Relaxed structures from a DFT study of these cases:
- W in place of one Si atom in the top plane of the Si-terminated tetragonal MoSi2(112) surface
- W in place of one Si atom 0.5 Å below the Si-terminated tetragonal MoSi2(112) surface
- W in place of one Si atom 2.5 Å below the Si-terminated tetragonal MoSi2(112) surface
- W in place of one Si atom 4.4 Å below the Si-terminated tetragonal MoSi2(112) surface

They can include metastable forms, forms that only their symmetry keeps from distorting, and reference structures, such as a clean host or a free molecule. Many lattices were held, and may come from another functional. Learned potentials proposed many of the starting structures, and made any amorphous part.

A slab (20 Mo, 47 Si and 1 W atoms), relaxed in rev-vdW-DF2 with the first 20 atoms held:
68
Lattice="9.0932 0 0 -4.5466 9.0856 0 0 0 24" pbc="T T F"
Si 2.273 3.452 5.5
Si 6.82 3.452 5.5
Si -2.273 7.995 5.5
Si 2.273 7.995 5.5
Si 0 2.289 6.172
Si 4.546 2.289 6.172
Si 0 6.832 6.172
Si 4.546 6.832 6.172
Mo 2.273 1.168 6.82
Mo 6.82 1.168 6.82
Mo -2.273 5.711 6.82
Mo 2.273 5.711 6.82
Si 0 0.047 7.468
Si 4.546 0.047 7.468
Si 0 4.59 7.468
Si 4.546 4.59 7.468
Si 2.273 3.426 8.141
Si 6.82 3.426 8.141
Si -2.273 7.969 8.141
Si 2.273 7.969 8.141
Mo 0 2.297 8.802
Mo 4.548 2.296 8.802
Mo 0 6.836 8.802
Mo 4.547 6.836 8.801
Si 2.272 1.159 9.397
Si 6.82 1.164 9.404
Si -2.273 5.703 9.404
Si 2.272 5.706 9.394
Si -0.004 0.009 10.099
Si 4.546 0.006 10.095
Si 0 4.551 10.115
Si 4.552 4.55 10.104
Mo 2.273 3.421 10.741
Mo 2.273 7.966 10.749
Mo 6.82 3.427 10.764
Mo -2.279 7.957 10.752
Si -0.003 2.308 11.44
Si 4.555 2.301 11.432
Si -0.006 6.839 11.425
Si 4.553 6.847 11.432
Si 2.271 1.117 12.051
Si 6.81 1.145 12.085
Si -2.266 5.67 12.094
Si 2.278 5.701 12.052
Mo -0.006 0.04 12.718
Mo 4.54 0.012 12.707
Mo 4.552 4.559 12.749
Mo -0.004 4.553 12.769
Si 2.32 3.391 13.2
Si 6.834 3.395 13.33
Si -2.278 7.917 13.319
Si 2.271 7.981 13.32
Si 4.491 2.295 14.244
Si -0.026 6.842 14.151
Si 4.525 6.822 14.168
Si -0.03 2.268 14.255
Mo 2.253 1.027 14.592
Mo 2.264 5.716 14.582
Mo 6.795 1.126 14.656
Mo -2.295 5.623 14.673
Si 4.471 -0.001 15.31
Si 4.458 9.053 15.307
Si 4.407 4.582 15.493
W 2.005 3.409 15.586
Si -0.094 4.716 15.557
Si 6.585 3.327 15.79
Si -2.533 7.873 15.837
Si 2.022 7.896 15.842

A slab (20 Mo, 47 Si and 1 W atoms), relaxed in rev-vdW-DF2 with the first 20 atoms held:
68
Lattice="9.0932 0 0 -4.5466 9.0856 0 0 0 24" pbc="T T F"
Si 2.273 3.452 5.5
Si 6.82 3.452 5.5
Si -2.273 7.995 5.5
Si 2.273 7.995 5.5
Si 0 2.289 6.172
Si 4.546 2.289 6.172
Si 0 6.832 6.172
Si 4.546 6.832 6.172
Mo 2.273 1.168 6.82
Mo 6.82 1.168 6.82
Mo -2.273 5.711 6.82
Mo 2.273 5.711 6.82
Si 0 0.047 7.468
Si 4.546 0.047 7.468
Si 0 4.59 7.468
Si 4.546 4.59 7.468
Si 2.273 3.426 8.141
Si 6.82 3.426 8.141
Si -2.273 7.969 8.141
Si 2.273 7.969 8.141
Mo 0.001 2.294 8.802
Mo 4.548 2.294 8.799
Mo -0.003 6.833 8.805
Mo 4.545 6.837 8.799
Si 2.271 1.157 9.387
Si 6.822 1.161 9.404
Si -2.275 5.699 9.401
Si 2.271 5.707 9.397
Si -0.003 0.011 10.135
Si 4.548 0.002 10.092
Si 4.546 4.546 10.1
Si 0.003 4.553 10.126
Mo 2.27 3.422 10.748
Mo -2.28 7.953 10.749
Mo 6.82 3.429 10.769
Mo 2.273 7.963 10.753
Si 0.004 2.301 11.407
Si 4.56 2.29 11.412
Si -0.006 6.841 11.426
Si 4.55 6.839 11.41
Si 2.278 1.134 12.017
Si 6.818 1.147 12.092
Si -2.266 5.676 12.096
Si 2.254 5.7 12.064
Mo 4.558 0.005 12.694
Mo 9.079 0.025 12.746
Mo 4.528 4.565 12.728
Mo -0.005 4.542 12.788
Si 2.353 3.411 13.261
Si -2.198 7.929 13.284
Si 2.282 7.99 13.334
Si 6.809 3.435 13.353
Si -0.15 2.237 13.993
Si 4.52 2.262 14.142
Si 4.398 6.748 14.074
Si -0.073 6.891 14.224
Mo 2.294 1.096 14.515
Mo -2.371 5.684 14.643
Mo 2.201 5.702 14.609
Mo 6.766 1.142 14.695
Si 4.416 0.09 15.363
Si 4.225 4.468 15.399
Si -3.23 8.064 15.45
W 1.539 3.23 15.605
Si -0.271 4.828 15.578
Si 6.342 3.386 15.788
Si 1.926 7.903 15.755
Si 0 1.182 16.144

A slab (20 Mo, 47 Si and 1 W atoms), relaxed in rev-vdW-DF2 with the first 20 atoms held:
68
Lattice="9.0932 0 0 -4.5466 9.0856 0 0 0 24" pbc="T T F"
Si 2.273 3.452 5.5
Si 6.82 3.452 5.5
Si -2.273 7.995 5.5
Si 2.273 7.995 5.5
Si 0 2.289 6.172
Si 4.546 2.289 6.172
Si 0 6.832 6.172
Si 4.546 6.832 6.172
Mo 2.273 1.168 6.82
Mo 6.82 1.168 6.82
Mo -2.273 5.711 6.82
Mo 2.273 5.711 6.82
Si 0 0.047 7.468
Si 4.546 0.047 7.468
Si 0 4.59 7.468
Si 4.546 4.59 7.468
Si 2.273 3.426 8.141
Si 6.82 3.426 8.141
Si -2.273 7.969 8.141
Si 2.273 7.969 8.141
Mo 0.002 2.294 8.791
Mo 4.543 2.294 8.803
Mo 0.002 6.838 8.796
Mo 4.547 6.834 8.798
Si 2.273 1.161 9.406
Si 6.82 1.164 9.401
Si -2.274 5.709 9.409
Si 2.275 5.706 9.4
Si 0.001 0.006 10.096
Si 4.544 0.004 10.102
Si -0.002 4.548 10.076
Si 4.549 4.543 10.098
Mo 2.281 7.971 10.742
Mo 2.27 3.427 10.765
Mo 6.823 3.426 10.758
Mo -2.28 7.967 10.76
Si -0.005 2.306 11.416
Si 4.538 2.293 11.43
Si 0.004 6.848 11.442
Si 4.555 6.833 11.423
Si 2.29 5.694 12.038
Si 2.264 1.144 12.095
Si 6.799 1.129 12.069
Si -2.251 5.686 12.098
Mo 0.007 0.018 12.704
Mo 4.529 0.006 12.711
Mo 4.549 4.534 12.739
Mo 0.016 4.56 12.688
Si 2.311 3.405 13.348
Si -2.231 7.941 13.343
Si 2.254 7.944 13.314
Si 6.765 3.4 13.353
Si -0.122 2.102 14.11
Si 4.536 2.282 14.174
Si 4.612 6.852 14.157
Si 0.022 6.795 14.421
Mo 6.731 1.066 14.637
Mo 2.402 5.738 14.596
Mo 2.227 1.164 14.68
Mo -2.21 5.611 14.665
W 0.463 4.195 15.196
Si 4.536 9.041 15.333
Si -0.058 9.082 15.313
Si 4.644 4.656 15.366
Si 7.298 3.24 15.802
Si 2.301 7.895 15.833
Si -2.323 7.88 15.855
Si 2.726 3.351 16.037

A slab (20 Mo, 47 Si and 1 W atoms), relaxed in rev-vdW-DF2 with the first 20 atoms held:
68
Lattice="9.0932 0 0 -4.5466 9.0856 0 0 0 24" pbc="T T F"
Si 2.273 3.452 5.5
Si 6.82 3.452 5.5
Si -2.273 7.995 5.5
Si 2.273 7.995 5.5
Si 0 2.289 6.172
Si 4.546 2.289 6.172
Si 0 6.832 6.172
Si 4.546 6.832 6.172
Mo 2.273 1.168 6.82
Mo 6.82 1.168 6.82
Mo -2.273 5.711 6.82
Mo 2.273 5.711 6.82
Si 0 0.047 7.468
Si 4.546 0.047 7.468
Si 0 4.59 7.468
Si 4.546 4.59 7.468
Si 2.273 3.426 8.141
Si 6.82 3.426 8.141
Si -2.273 7.969 8.141
Si 2.273 7.969 8.141
Mo -0.002 2.294 8.791
Mo 4.551 2.294 8.803
Mo -0.001 6.838 8.796
Mo 4.548 6.835 8.798
Si 2.273 1.164 9.401
Si 6.82 1.161 9.405
Si -2.274 5.705 9.4
Si 2.275 5.709 9.408
Si -0.001 0.006 10.095
Si 4.549 0.004 10.102
Si 0.002 4.548 10.076
Si 4.546 4.544 10.098
Mo -2.28 7.971 10.742
Mo 2.271 3.426 10.756
Mo 6.824 3.427 10.764
Mo 2.281 7.967 10.759
Si 0.005 2.307 11.415
Si 4.554 2.294 11.431
Si -0.004 6.849 11.441
Si 4.539 6.834 11.423
Si -2.289 5.694 12.038
Si 2.294 1.129 12.069
Si 6.827 1.146 12.095
Si 2.254 5.686 12.097
Mo -0.007 0.019 12.706
Mo 4.563 0.004 12.713
Mo 4.544 4.536 12.741
Mo -0.013 4.56 12.688
Si -2.257 7.945 13.315
Si 2.235 7.942 13.341
Si 2.325 3.4 13.352
Si 6.787 3.405 13.351
Si 0.118 2.11 14.109
Si 4.557 2.284 14.178
Si 4.481 6.849 14.16
Si -0.02 6.802 14.403
Mo 2.358 1.069 14.635
Mo -2.4 5.734 14.593
Mo 6.863 1.163 14.676
Mo 2.21 5.613 14.664
W -0.445 4.212 15.204
Si 4.599 -0.001 15.315
Si 4.553 9.042 15.332
Si 4.449 4.649 15.367
Si 1.809 3.243 15.809
Si -2.308 7.891 15.838
Si 2.304 7.882 15.854
Si 6.383 3.356 16.03

A slab (20 Mo, 47 Si and 1 W atoms), relaxed in rev-vdW-DF2 with the first 20 atoms held:
68
Lattice="9.0932 0 0 -4.5466 9.0856 0 0 0 24" pbc="T T F"
Si 2.273 3.452 5.5
Si 6.82 3.452 5.5
Si -2.273 7.995 5.5
Si 2.273 7.995 5.5
Si 0 2.289 6.172
Si 4.546 2.289 6.172
Si 0 6.832 6.172
Si 4.546 6.832 6.172
Mo 2.273 1.168 6.82
Mo 6.82 1.168 6.82
Mo -2.273 5.711 6.82
Mo 2.273 5.711 6.82
Si 0 0.047 7.468
Si 4.546 0.047 7.468
Si 0 4.59 7.468
Si 4.546 4.59 7.468
Si 2.273 3.426 8.141
Si 6.82 3.426 8.141
Si -2.273 7.969 8.141
Si 2.273 7.969 8.141
Mo 0.002 2.296 8.79
Mo 4.545 2.296 8.787
Mo -0.002 6.836 8.781
Mo 4.548 6.836 8.791
Si 2.27 1.166 9.409
Si 6.823 1.163 9.402
Si -2.277 5.704 9.401
Si 2.276 5.698 9.403
Si 0.001 0.006 10.099
Si 4.548 0.015 10.082
Si 0.002 4.541 10.102
Si 4.542 4.548 10.103
Mo 6.823 3.423 10.737
Mo -2.275 7.972 10.747
Mo 2.275 7.963 10.734
Mo 2.268 3.421 10.77
Si 0.014 2.295 11.448
Si 4.538 2.318 11.442
Si 0.008 6.832 11.364
Si 4.539 6.848 11.443
Si 2.282 1.147 12.095
Si 6.819 1.133 12.052
Si -2.287 5.685 12.076
Si 2.274 5.673 12.074
Mo 9.087 -0.001 12.728
Mo -0.001 4.565 12.718
Mo 4.546 4.57 12.71
Mo 0.008 9.082 12.664
Si 6.848 3.399 13.292
Si -2.301 7.952 13.346
Si 2.286 7.953 13.347
Si 2.264 3.42 13.505
Si -0.077 6.824 13.911
Si 4.514 2.289 14.172
Si 4.544 6.802 14.214
Si 0.051 2.276 14.282
Mo 2.314 1.022 14.622
Mo 6.827 1.133 14.586
Mo -2.275 5.648 14.644
Mo 2.189 5.744 14.663
Si 0.112 9.08 15.248
Si 0.018 0.003 15.307
Si 4.373 4.549 15.33
Si -0.109 4.444 15.384
Si 6.516 3.319 15.737
Si -1.955 7.837 15.876
Si 2.347 8.071 16.048
W 0.341 6.721 16.309

A slab (20 Mo, 47 Si and 1 W atoms), relaxed in rev-vdW-DF2 with the first 20 atoms held:
68
Lattice="9.0932 0 0 -4.5466 9.0856 0 0 0 24" pbc="T T F"
Si 2.273 3.452 5.5
Si 6.82 3.452 5.5
Si -2.273 7.995 5.5
Si 2.273 7.995 5.5
Si 0 2.289 6.172
Si 4.546 2.289 6.172
Si 0 6.832 6.172
Si 4.546 6.832 6.172
Mo 2.273 1.168 6.82
Mo 6.82 1.168 6.82
Mo -2.273 5.711 6.82
Mo 2.273 5.711 6.82
Si 0 0.047 7.468
Si 4.546 0.047 7.468
Si 0 4.59 7.468
Si 4.546 4.59 7.468
Si 2.273 3.426 8.141
Si 6.82 3.426 8.141
Si -2.273 7.969 8.141
Si 2.273 7.969 8.141
Mo 0.002 2.293 8.803
Mo 4.547 2.295 8.796
Mo -0.004 6.838 8.812
Mo 4.546 6.836 8.807
Si 2.276 1.165 9.399
Si 6.821 1.162 9.398
Si -2.273 5.698 9.401
Si 2.272 5.706 9.409
Si 0 0.006 10.099
Si 4.56 0.013 10.083
Si 0.004 4.548 10.099
Si 4.54 4.545 10.092
Mo 2.274 3.415 10.758
Mo 6.826 3.425 10.756
Mo -2.275 7.961 10.751
Mo 2.27 7.971 10.768
Si 0.007 2.303 11.435
Si 4.551 2.313 11.423
Si 4.551 6.831 11.446
Si -0.012 6.837 11.452
Si 2.271 1.138 12.066
Si 6.864 1.144 12.076
Si -2.302 5.628 12.077
Si 2.269 5.676 12.09
Mo 4.59 0.059 12.687
Mo 0.01 4.534 12.728
Mo 4.531 4.533 12.719
Mo -4.515 9.074 12.725
Si 2.266 3.398 13.34
Si 6.807 3.387 13.335
Si 2.3 7.937 13.338
W -2.069 7.892 13.433
Si -0.008 2.266 14.179
Si 4.553 2.294 14.211
Si 4.554 6.839 14.202
Si 0.052 6.747 14.358
Mo 2.26 1.107 14.646
Mo 6.805 1.086 14.638
Mo 2.285 5.647 14.648
Mo -2.282 5.602 14.688
Si 4.557 4.536 15.325
Si 9.013 0.03 15.354
Si 0.04 4.479 15.351
Si -0.113 9.074 15.355
Si 6.927 3.291 15.841
Si 2.424 3.313 15.87
Si 1.979 7.865 15.859
Si -2.712 7.853 16.042

A slab (20 Mo, 47 Si and 1 W atoms), relaxed in rev-vdW-DF2 with the first 20 atoms held:
68
Lattice="9.0932 0 0 -4.5466 9.0856 0 0 0 24" pbc="T T F"
Si 2.273 3.452 5.5
Si 6.82 3.452 5.5
Si -2.273 7.995 5.5
Si 2.273 7.995 5.5
Si 0 2.289 6.172
Si 4.546 2.289 6.172
Si 0 6.832 6.172
Si 4.546 6.832 6.172
Mo 2.273 1.168 6.82
Mo 6.82 1.168 6.82
Mo -2.273 5.711 6.82
Mo 2.273 5.711 6.82
Si 0 0.047 7.468
Si 4.546 0.047 7.468
Si 0 4.59 7.468
Si 4.546 4.59 7.468
Si 2.273 3.426 8.141
Si 6.82 3.426 8.141
Si -2.273 7.969 8.141
Si 2.273 7.969 8.141
Mo 0.001 2.295 8.795
Mo 4.545 2.293 8.802
Mo 0.001 6.837 8.807
Mo 4.552 6.837 8.811
Si 2.27 1.165 9.399
Si 6.819 1.162 9.397
Si -2.273 5.698 9.401
Si 2.275 5.706 9.409
Si 4.547 0.006 10.099
Si 9.081 0.013 10.082
Si 0.007 4.545 10.094
Si 4.543 4.548 10.099
Mo 2.273 3.415 10.758
Mo 6.815 3.425 10.755
Mo -2.272 7.961 10.75
Mo 2.279 7.97 10.767
Si -0.006 2.314 11.423
Si 4.538 2.303 11.436
Si -0.004 6.832 11.447
Si 4.56 6.838 11.452
Si 2.278 1.137 12.068
Si 6.776 1.144 12.075
Si -2.243 5.627 12.078
Si 2.28 5.675 12.09
Mo 9.048 0.064 12.686
Mo 0.017 4.534 12.722
Mo 4.537 4.533 12.727
Mo -0.031 9.073 12.722
Si 2.281 3.397 13.338
Si 6.831 3.385 13.335
Si 2.249 7.937 13.339
W -2.487 7.888 13.434
Si -0.006 2.293 14.21
Si 4.555 2.265 14.178
Si -0.006 6.838 14.199
Si 4.495 6.744 14.37
Mo 2.289 1.104 14.645
Mo 6.835 1.086 14.638
Mo 2.262 5.648 14.648
Mo -2.263 5.6 14.687
Si -0.012 4.54 15.331
Si 4.628 0.027 15.351
Si 4.504 4.476 15.351
Si -4.43 9.071 15.354
Si 6.7 3.291 15.838
Si 2.104 3.308 15.864
Si 2.564 7.864 15.864
Si -1.832 7.847 16.041

A slab (20 Mo, 47 Si and 1 W atoms), relaxed in rev-vdW-DF2 with the first 20 atoms held:
68
Lattice="9.0932 0 0 -4.5466 9.0856 0 0 0 24" pbc="T T F"
Si 2.273 3.452 5.5
Si 6.82 3.452 5.5
Si -2.273 7.995 5.5
Si 2.273 7.995 5.5
Si 0 2.289 6.172
Si 4.546 2.289 6.172
Si 0 6.832 6.172
Si 4.546 6.832 6.172
Mo 2.273 1.168 6.82
Mo 6.82 1.168 6.82
Mo -2.273 5.711 6.82
Mo 2.273 5.711 6.82
Si 0 0.047 7.468
Si 4.546 0.047 7.468
Si 0 4.59 7.468
Si 4.546 4.59 7.468
Si 2.273 3.426 8.141
Si 6.82 3.426 8.141
Si -2.273 7.969 8.141
Si 2.273 7.969 8.141
Mo 0.001 2.293 8.819
Mo 4.547 2.299 8.807
Mo 0.001 6.828 8.797
Mo 4.547 6.84 8.79
Si 2.256 1.163 9.395
Si 6.839 1.163 9.396
Si -2.268 5.7 9.396
Si 2.27 5.7 9.396
Si 4.548 0.009 10.074
Si 0.001 0.072 10.131
Si 0 4.513 10.111
Si 4.548 4.546 10.088
Mo -2.275 7.956 10.734
Mo 2.275 7.957 10.735
Mo 2.254 3.422 10.764
Mo 6.839 3.424 10.764
Si 4.547 2.302 11.427
Si 4.549 6.815 11.374
Si 0.001 6.888 11.394
Si 2.298 1.093 12.032
Si 6.797 1.094 12.034
W 0.003 2.391 12.024
Si -2.296 5.718 12.076
Si 2.298 5.718 12.075
Mo 4.547 0.033 12.709
Mo 4.547 4.549 12.691
Mo 4.548 8.997 12.706
Mo 0 4.767 12.759
Si 2.245 3.422 13.332
Si 6.846 3.422 13.333
Si -2.268 7.941 13.329
Si 2.265 7.94 13.326
Si 4.547 2.31 14.171
Si 4.545 6.796 14.198
Si -0.003 6.922 14.256
Mo 2.256 1.126 14.614
Mo 6.83 1.126 14.615
Mo -2.261 5.65 14.645
Mo 2.26 5.651 14.645
Si -0.001 2.325 14.687
Si 4.54 0.059 15.325
Si 4.547 4.55 15.289
Si 4.542 9.024 15.308
Si 0 4.626 15.358
Si -2.273 7.884 15.845
Si 2.223 7.883 15.836
Si 2.364 3.326 15.865
Si 6.747 3.327 15.871
